Relaxed structures from a DFT study of C substituting for Si at the (113) twin boundary in C54 TiSi2

They can include metastable forms and reference structures, such as a clean host or a free molecule. Learned potentials proposed many of the starting structures, and made any amorphous part.

A slab (1 C, 95 Si and 48 Ti atoms), relaxed in r2SCAN with the first 20 atoms held:
144
Lattice="9.5151 0 0 3.6002 7.5218 0 0 0 40.75" pbc="T T F"
Si 5.832 3.123 18.405
Si 10.589 3.123 18.405
Si 4.633 6.003 18.535
Si 9.391 6.003 18.535
Ti 3.577 1.875 18.972
Ti 8.335 1.875 18.972
Si 1.158 0.936 19.682
Si 5.915 0.936 19.682
Ti 2.395 4.929 19.682
Ti 7.152 4.929 19.682
Si 4.847 6.037 20.796
Si 9.605 6.037 20.796
Si 2.337 2.722 20.983
Si 7.095 2.722 20.983
Si 7.171 7.128 21.169
Si 11.928 7.128 21.169
Ti 4.743 3.61 21.492
Ti 9.501 3.61 21.492
Ti 1.103 0.764 22.145
Ti 5.861 0.764 22.145
Si 10.682 4.873 6.539
Si 5.777 5.025 6.544
Si 7.344 1.466 6.826
Si 9.507 7.029 6.792
Si 4.816 7.444 6.945
Ti 8.31 3.938 7.228
Ti 3.558 3.867 7.319
C 2.297 1.312 7.673
Ti 11.987 6.732 7.851
Ti 7.166 6.795 7.865
Si 5.921 2.909 8.022
Si 10.72 2.829 8.054
Si 4.774 5.613 8.686
Si 9.564 5.559 8.719
Si 3.67 1.565 8.934
Si 8.451 1.559 8.9
Si 2.369 4.472 9.447
Si 7.13 4.487 9.413
Ti 5.985 0.483 9.493
Ti 1.232 0.477 9.613
Ti 4.783 3.387 10.229
Ti 9.557 3.372 10.234
Si 7.21 6.826 10.402
Si 11.967 6.828 10.402
Si 2.428 2.23 11.034
Si 7.182 2.216 10.977
Si 4.762 5.736 11.205
Si 9.518 5.739 11.203
Si 4.776 1.087 11.733
Si 9.5 1.105 11.774
Ti 2.405 4.593 11.982
Ti 7.166 4.585 11.958
Ti 10.759 7.488 12.547
Ti 6.003 7.487 12.555
Si 4.811 3.416 12.775
Si 9.574 3.42 12.78
Si 3.636 6.343 13.357
Si 8.392 6.332 13.352
Si 2.358 2.32 13.539
Si 7.116 2.326 13.522
Si 5.941 5.221 14.094
Si 10.697 5.226 14.102
Ti 4.766 1.167 14.295
Ti 9.523 1.173 14.313
Ti 3.587 4.081 14.917
Ti 8.343 4.08 14.918
Si 2.417 0.008 15.098
Si 7.173 0.015 15.096
Si 5.99 2.911 15.718
Si 10.747 2.916 15.727
Si 3.561 6.449 15.866
Si 8.319 6.45 15.864
Si 3.54 1.815 16.434
Si 8.294 1.816 16.44
Ti 5.988 5.263 16.631
Ti 10.746 5.265 16.633
Ti 1.189 0.714 17.245
Ti 5.946 0.714 17.244
Si 3.605 4.074 17.486
Si 8.362 4.074 17.486
Si 7.142 7.068 18.029
Si 11.899 7.069 18.03
Si 2.359 4.873 22.313
Si 7.116 4.873 22.313
Si 3.531 1.902 22.947
Si 8.288 1.903 22.947
Si 4.797 5.929 23.192
Si 9.555 5.929 23.193
Si 5.938 3.076 23.69
Si 10.695 3.076 23.69
Ti 7.149 7.059 23.85
Ti 11.906 7.059 23.849
Ti 3.537 4.167 24.487
Ti 8.294 4.167 24.487
Si 1.135 0.722 24.682
Si 5.892 0.722 24.681
Si 5.936 5.321 25.294
Si 10.693 5.322 25.294
Si 3.59 1.814 25.456
Si 8.347 1.814 25.456
Si 3.602 6.434 26.025
Si 8.359 6.434 26.025
Ti 5.944 2.955 26.239
Ti 10.702 2.955 26.239
Ti 2.353 0.064 26.827
Ti 7.111 0.064 26.827
Si 3.537 4.113 27.023
Si 8.295 4.113 27.023
Si 4.708 1.211 27.62
Si 9.466 1.211 27.62
Si 5.956 5.232 27.771
Si 10.714 5.232 27.771
Si 2.408 2.306 28.387
Si 7.166 2.306 28.387
Ti 3.584 6.38 28.566
Ti 8.341 6.38 28.567
Ti 4.761 3.462 29.155
Ti 9.518 3.463 29.155
Si 5.946 7.505 29.391
Si 10.703 7.505 29.391
Si 2.343 4.604 29.873
Si 7.1 4.604 29.873
Si 4.792 1.081 30.144
Si 9.55 1.081 30.144
Si 4.756 5.742 30.722
Si 9.514 5.742 30.722
Ti 2.424 2.243 30.959
Ti 7.182 2.243 30.959
Ti 7.084 6.909 31.614
Ti 11.841 6.908 31.613
Si 4.834 3.434 31.695
Si 9.592 3.434 31.695
Si 2.539 4.46 32.239
Si 7.297 4.46 32.239
Si 1.027 0.502 32.33
Si 5.785 0.502 32.331
Si 3.874 1.882 33.248
Si 8.631 1.882 33.248
Ti 4.718 5.644 33.244
Ti 9.476 5.644 33.244
Ti 1.469 2.779 33.713
Ti 6.227 2.779 33.714
Si 7.046 5.505 34.253
Si 11.803 5.505 34.253

A slab (1 C, 95 Si and 48 Ti atoms), relaxed in r2SCAN with the first 20 atoms held:
144
Lattice="9.5151 0 0 3.6002 7.5218 0 0 0 40.75" pbc="T T F"
Si 5.832 3.123 18.405
Si 10.589 3.123 18.405
Si 4.633 6.003 18.535
Si 9.391 6.003 18.535
Ti 3.577 1.875 18.972
Ti 8.335 1.875 18.972
Si 1.158 0.936 19.682
Si 5.915 0.936 19.682
Ti 2.395 4.929 19.682
Ti 7.152 4.929 19.682
Si 4.847 6.037 20.796
Si 9.605 6.037 20.796
Si 2.337 2.722 20.983
Si 7.095 2.722 20.983
Si 7.171 7.128 21.169
Si 11.928 7.128 21.169
Ti 4.743 3.61 21.492
Ti 9.501 3.61 21.492
Ti 1.103 0.764 22.145
Ti 5.861 0.764 22.145
Si 8.321 1.371 6.552
Si 5.976 4.751 6.737
Si 10.75 4.721 6.777
Si 1.156 0.279 7.045
Si 5.97 0.268 7.045
Ti 8.386 3.821 7.301
Ti 3.631 3.859 7.372
Ti 7.217 6.803 7.78
Ti 11.965 6.735 7.899
Si 1.256 2.572 7.968
Si 6.055 2.608 7.998
Si 4.79 5.722 8.597
Si 9.529 5.714 8.595
Si 3.543 1.639 8.784
Si 8.347 1.566 8.929
Si 2.395 4.501 9.437
Si 7.168 4.472 9.401
Ti 1.202 0.478 9.675
Ti 5.97 0.488 9.666
Ti 4.803 3.361 10.204
Ti 9.574 3.351 10.213
Si 7.21 6.828 10.365
Si 11.967 6.816 10.428
Si 2.473 2.216 10.994
Si 7.187 2.229 11.034
Si 4.761 5.72 11.159
Si 9.519 5.727 11.155
Si 4.73 1.105 11.77
Si 9.501 1.112 11.789
Ti 7.161 4.589 11.946
Ti 2.405 4.572 11.973
Ti 5.987 7.482 12.54
Ti 10.74 7.488 12.553
Si 4.801 3.422 12.762
Si 9.563 3.428 12.766
Si 3.638 6.334 13.342
Si 8.398 6.333 13.334
Si 2.359 2.323 13.525
Si 7.121 2.326 13.537
Si 5.946 5.219 14.087
Si 10.699 5.226 14.094
Ti 4.768 1.168 14.313
Ti 9.524 1.167 14.318
Ti 3.587 4.078 14.917
Ti 8.347 4.081 14.92
Si 2.417 0.011 15.093
Si 7.174 0.014 15.099
Si 5.988 2.917 15.717
Si 10.75 2.916 15.715
Si 3.559 6.448 15.859
Si 8.315 6.451 15.856
Si 3.535 1.814 16.438
Si 8.293 1.817 16.44
Ti 5.987 5.264 16.627
Ti 10.745 5.263 16.631
Ti 1.187 0.714 17.244
Ti 5.943 0.715 17.244
Si 3.606 4.074 17.486
Si 8.362 4.074 17.487
Si 7.143 7.067 18.028
Si 11.9 7.068 18.029
Si 2.358 4.874 22.312
Si 7.115 4.872 22.316
Si 3.532 1.9 22.944
Si 8.287 1.904 22.951
Si 4.8 5.931 23.192
Si 9.554 5.928 23.193
Si 5.939 3.077 23.692
Si 10.694 3.079 23.689
Ti 11.906 7.059 23.847
Ti 7.15 7.057 23.853
Ti 3.538 4.169 24.48
Ti 8.296 4.166 24.489
Si 1.137 0.724 24.677
Si 5.897 0.719 24.684
Si 5.932 5.322 25.302
Si 10.694 5.322 25.294
Si 3.588 1.817 25.448
Si 8.351 1.814 25.462
Si 3.606 6.444 26.023
Si 8.365 6.428 26.03
Ti 5.947 2.955 26.245
Ti 10.703 2.954 26.238
Ti 2.354 0.07 26.813
Ti 7.117 0.065 26.833
Si 3.532 4.128 27.002
Si 8.293 4.109 27.03
Si 4.711 1.196 27.605
Si 9.463 1.22 27.647
Si 6.002 5.237 27.784
Si 10.725 5.228 27.769
Si 2.424 2.304 28.38
Si 7.18 2.295 28.407
Ti 3.59 6.382 28.574
Ti 8.352 6.363 28.584
Ti 4.771 3.466 29.084
Ti 9.528 3.461 29.153
Si 2.34 0.007 29.354
Si 10.721 7.5 29.402
Si 2.379 4.576 29.857
Si 7.134 4.586 29.962
Si 4.823 1.096 30.112
Si 9.581 1.088 30.219
Si 9.555 5.674 30.741
Si 4.784 5.763 30.725
Ti 2.461 2.231 30.989
Ti 7.166 2.24 31.009
Ti 7.183 6.842 31.447
Si 4.881 3.446 31.483
Si 9.625 3.331 31.645
Ti 11.902 6.895 31.59
Si 2.336 4.55 32.241
Si 5.849 0.488 32.302
Si 1.286 0.447 32.496
Si 7.029 4.556 32.518
C 3.653 3.164 32.876
Ti 4.574 5.455 33.256
Ti 9.386 5.597 33.274
Si 3.656 1.181 33.354
Si 8.406 2.894 33.592
Ti 5.744 2.7 33.681
Ti 1.592 2.812 33.751
Si 6.822 6.358 34.117
Si 11.688 5.781 34.222

A slab (1 C, 95 Si and 48 Ti atoms), relaxed in r2SCAN with the first 20 atoms held:
144
Lattice="9.5151 0 0 3.6002 7.5218 0 0 0 40.75" pbc="T T F"
Si 5.832 3.123 18.405
Si 10.589 3.123 18.405
Si 4.633 6.003 18.535
Si 9.391 6.003 18.535
Ti 3.577 1.875 18.972
Ti 8.335 1.875 18.972
Si 1.158 0.936 19.682
Si 5.915 0.936 19.682
Ti 2.395 4.929 19.682
Ti 7.152 4.929 19.682
Si 4.847 6.037 20.796
Si 9.605 6.037 20.796
Si 2.337 2.722 20.983
Si 7.095 2.722 20.983
Si 7.171 7.128 21.169
Si 11.928 7.128 21.169
Ti 4.743 3.61 21.492
Ti 9.501 3.61 21.492
Ti 1.103 0.764 22.145
Ti 5.861 0.764 22.145
Si 10.855 4.734 6.421
Si 5.87 5.193 6.46
C 5.979 3.403 6.574
Si 9.454 1.226 6.72
Si 9.527 6.665 6.777
Si 2.382 1.263 6.887
Ti 8.176 3.881 7.182
Ti 3.759 3.735 7.256
Ti 11.95 6.706 7.848
Ti 7.234 6.738 7.884
Si 10.634 2.947 8.022
Si 6.064 2.611 8.181
Si 4.807 5.673 8.623
Si 8.264 1.629 8.817
Si 9.605 5.477 8.789
Si 3.668 1.565 8.906
Si 2.432 4.513 9.414
Si 7.077 4.522 9.432
Ti 1.182 0.541 9.477
Ti 5.989 0.427 9.565
Ti 4.781 3.412 10.228
Ti 9.554 3.373 10.254
Si 7.204 6.824 10.416
Si 11.965 6.842 10.392
Si 2.423 2.208 10.994
Si 7.168 2.215 11.027
Si 9.513 5.728 11.234
Si 4.779 5.764 11.164
Si 4.758 1.106 11.742
Si 9.515 1.101 11.736
Ti 2.418 4.582 11.968
Ti 7.162 4.59 11.979
Ti 10.763 7.492 12.549
Ti 6.006 7.496 12.562
Si 4.815 3.429 12.768
Si 9.572 3.417 12.785
Si 3.644 6.337 13.339
Si 8.386 6.341 13.364
Si 2.362 2.326 13.528
Si 7.116 2.325 13.538
Si 5.941 5.229 14.101
Si 10.706 5.222 14.094
Ti 4.765 1.173 14.305
Ti 9.525 1.165 14.3
Ti 3.588 4.082 14.915
Ti 8.345 4.084 14.92
Si 2.415 0.015 15.102
Si 7.174 0.012 15.097
Si 5.99 2.914 15.725
Si 10.749 2.912 15.72
Si 8.324 6.449 15.871
Si 3.562 6.452 15.858
Si 3.541 1.813 16.438
Si 8.297 1.815 16.434
Ti 5.988 5.264 16.632
Ti 10.746 5.262 16.631
Ti 1.19 0.714 17.247
Ti 5.948 0.714 17.245
Si 3.605 4.074 17.486
Si 8.363 4.073 17.487
Si 7.143 7.068 18.033
Si 11.901 7.069 18.025
Si 2.358 4.873 22.313
Si 7.116 4.873 22.314
Si 3.53 1.903 22.947
Si 8.288 1.903 22.947
Si 4.797 5.929 23.193
Si 9.554 5.928 23.192
Si 5.937 3.077 23.69
Si 10.695 3.077 23.691
Ti 7.148 7.059 23.849
Ti 11.906 7.059 23.85
Ti 3.536 4.168 24.487
Ti 8.294 4.167 24.488
Si 1.134 0.722 24.682
Si 5.891 0.722 24.682
Si 5.935 5.322 25.295
Si 10.692 5.322 25.295
Si 3.589 1.814 25.456
Si 8.346 1.814 25.456
Si 3.601 6.434 26.025
Si 8.358 6.434 26.025
Ti 5.943 2.955 26.239
Ti 10.701 2.955 26.239
Ti 2.352 0.064 26.827
Ti 7.11 0.064 26.827
Si 3.536 4.114 27.023
Si 8.293 4.114 27.023
Si 4.707 1.211 27.62
Si 9.465 1.211 27.62
Si 5.955 5.233 27.771
Si 10.712 5.233 27.771
Si 2.407 2.306 28.387
Si 7.165 2.306 28.387
Ti 3.583 6.381 28.567
Ti 8.34 6.381 28.567
Ti 4.759 3.463 29.155
Ti 9.517 3.463 29.155
Si 5.945 7.505 29.391
Si 10.702 7.505 29.391
Si 2.341 4.604 29.873
Si 7.099 4.604 29.873
Si 4.791 1.082 30.144
Si 9.548 1.082 30.144
Si 4.755 5.743 30.722
Si 9.512 5.743 30.722
Ti 2.423 2.244 30.959
Ti 7.181 2.244 30.959
Ti 7.082 6.909 31.614
Ti 11.84 6.909 31.614
Si 4.833 3.434 31.695
Si 9.591 3.434 31.695
Si 2.538 4.461 32.239
Si 7.296 4.461 32.239
Si 1.026 0.503 32.33
Si 5.784 0.503 32.33
Si 3.873 1.883 33.248
Si 8.63 1.882 33.248
Ti 4.717 5.645 33.245
Ti 9.474 5.645 33.245
Ti 1.469 2.779 33.714
Ti 6.226 2.779 33.714
Si 7.045 5.504 34.253
Si 11.802 5.504 34.254

A slab (96 Si and 48 Ti atoms), relaxed in r2SCAN with the first 20 atoms held:
144
Lattice="9.5151 0 0 3.6002 7.5218 0 0 0 40.75" pbc="T T F"
Si 5.832 3.123 18.405
Si 10.589 3.123 18.405
Si 4.633 6.003 18.535
Si 9.391 6.003 18.535
Ti 3.577 1.875 18.972
Ti 8.335 1.875 18.972
Si 1.158 0.936 19.682
Si 5.915 0.936 19.682
Ti 2.395 4.929 19.682
Ti 7.152 4.929 19.682
Si 4.847 6.037 20.796
Si 9.605 6.037 20.796
Si 2.337 2.722 20.983
Si 7.095 2.722 20.983
Si 7.171 7.128 21.169
Si 11.928 7.128 21.169
Ti 4.743 3.61 21.492
Ti 9.501 3.61 21.492
Ti 1.103 0.764 22.145
Ti 5.861 0.764 22.145
Si 5.954 2.961 5.845
Si 10.833 4.745 6.422
Si 5.971 5.122 6.59
Si 9.442 1.264 6.732
Si 9.533 6.7 6.8
Si 2.382 1.229 6.881
Ti 8.351 3.899 7.175
Ti 3.636 3.761 7.266
Ti 7.248 6.746 7.908
Ti 11.941 6.727 7.854
Si 10.685 2.94 8.041
Si 6.051 2.702 8.134
Si 4.764 5.679 8.595
Si 8.258 1.637 8.83
Si 9.636 5.496 8.808
Si 3.659 1.579 8.894
Si 2.427 4.521 9.435
Si 7.127 4.511 9.398
Ti 1.183 0.531 9.5
Ti 5.981 0.436 9.566
Ti 4.787 3.404 10.22
Ti 9.558 3.377 10.256
Si 7.199 6.822 10.417
Si 11.974 6.852 10.401
Si 2.427 2.206 10.994
Si 7.166 2.21 11.034
Si 9.507 5.73 11.238
Si 4.776 5.755 11.157
Si 4.753 1.105 11.744
Si 9.514 1.108 11.743
Ti 2.417 4.582 11.976
Ti 7.159 4.584 11.966
Ti 6.002 7.49 12.556
Ti 10.76 7.492 12.552
Si 4.81 3.423 12.766
Si 9.571 3.419 12.786
Si 3.646 6.338 13.336
Si 8.382 6.334 13.366
Si 2.362 2.322 13.527
Si 7.116 2.324 13.54
Si 5.941 5.224 14.096
Si 10.703 5.223 14.098
Ti 4.764 1.169 14.305
Ti 9.526 1.166 14.304
Ti 3.587 4.081 14.913
Ti 8.344 4.082 14.922
Si 2.416 0.012 15.099
Si 7.175 0.012 15.099
Si 5.988 2.913 15.725
Si 10.75 2.912 15.721
Si 8.323 6.448 15.872
Si 3.561 6.451 15.858
Si 3.54 1.812 16.437
Si 8.296 1.815 16.436
Ti 5.988 5.264 16.63
Ti 10.747 5.262 16.632
Ti 1.189 0.713 17.245
Ti 5.948 0.714 17.245
Si 3.605 4.074 17.485
Si 8.363 4.072 17.488
Si 7.142 7.067 18.032
Si 11.902 7.068 18.027
Si 2.36 4.873 22.313
Si 7.117 4.873 22.314
Si 3.531 1.902 22.946
Si 8.289 1.902 22.947
Si 4.799 5.929 23.193
Si 9.556 5.928 23.193
Si 5.939 3.076 23.69
Si 10.697 3.076 23.69
Ti 7.151 7.059 23.85
Ti 11.908 7.059 23.85
Ti 3.539 4.167 24.487
Ti 8.296 4.166 24.487
Si 1.137 0.722 24.682
Si 5.895 0.721 24.682
Si 5.938 5.321 25.294
Si 10.696 5.321 25.294
Si 3.592 1.813 25.456
Si 8.35 1.813 25.456
Si 3.605 6.433 26.025
Si 8.362 6.433 26.025
Ti 5.948 2.954 26.239
Ti 10.706 2.954 26.239
Ti 2.357 0.063 26.826
Ti 7.114 0.063 26.826
Si 3.541 4.112 27.023
Si 8.299 4.112 27.023
Si 4.712 1.21 27.62
Si 9.47 1.21 27.62
Si 5.96 5.232 27.771
Si 10.718 5.232 27.771
Si 2.413 2.305 28.387
Si 7.17 2.305 28.387
Ti 3.589 6.38 28.567
Ti 8.346 6.38 28.567
Ti 4.765 3.462 29.155
Ti 9.523 3.462 29.155
Si 5.951 7.504 29.391
Si 10.709 7.504 29.391
Si 2.348 4.603 29.872
Si 7.105 4.603 29.872
Si 4.797 1.08 30.144
Si 9.555 1.08 30.144
Si 4.761 5.741 30.722
Si 9.519 5.741 30.722
Ti 2.43 2.242 30.958
Ti 7.188 2.242 30.959
Ti 7.09 6.907 31.614
Ti 11.847 6.907 31.614
Si 4.841 3.433 31.695
Si 9.598 3.433 31.695
Si 2.546 4.46 32.239
Si 7.303 4.46 32.239
Si 1.034 0.501 32.33
Si 5.791 0.501 32.33
Si 3.881 1.881 33.248
Si 8.638 1.881 33.248
Ti 4.725 5.643 33.244
Ti 9.483 5.643 33.244
Ti 1.477 2.778 33.713
Ti 6.234 2.778 33.713
Si 7.053 5.502 34.253
Si 11.811 5.503 34.253
